Relaxed crystal structures

KIr2Te2 (I4/mmm), relaxed in r2SCAN+rVV10:
{"group": "I4/mmm", "cell": {"a": 4.918, "c": 9.41}, "sites": [["K", "2a", 0, 0, 0], ["Te", "4d", 0, 0.5, 0.25], ["Ir", "4e", 0, 0, 0.357]]}

KIr2Te2 (I4/mmm), no spin, relaxed in r2SCAN+rVV10:
{"group": "I4/mmm", "cell": {"a": 4.093, "c": 14.652}, "sites": [["K", "2a", 0, 0, 0], ["Ir", "4d", 0, 0.5, 0.25], ["Te", "4e", 0, 0, 0.3607]]}

KIrTe2 (P-3m1), relaxed in r2SCAN+rVV10:
{"group": "P-3m1", "cell": {"a": 4.092, "c": 7.65}, "sites": [["Ir", "1a", 0, 0, 0], ["K", "1b", 0, 0, 0.5], ["Te", "2d", "1/3", "2/3", 0.1687]]}

KTaTe2 (R3m), relaxed in r2SCAN+rVV10:
{"group": "R3m", "cell": {"a": 3.827, "c": 26.098}, "sites": [["Ta", "3a", 0, 0, 0], ["K", "3a", 0, 0, 0.8333], ["Te", "3a", 0, 0, 0.4], ["Te", "3a", 0, 0, 0.2667]]}

KRhTe2 (P-3m1), relaxed in r2SCAN+rVV10:
{"group": "P-3m1", "cell": {"a": 4.078, "c": 7.704}, "sites": [["Rh", "1a", 0, 0, 0], ["K", "1b", 0, 0, 0.5], ["Te", "2d", "1/3", "2/3", 0.1691]]}
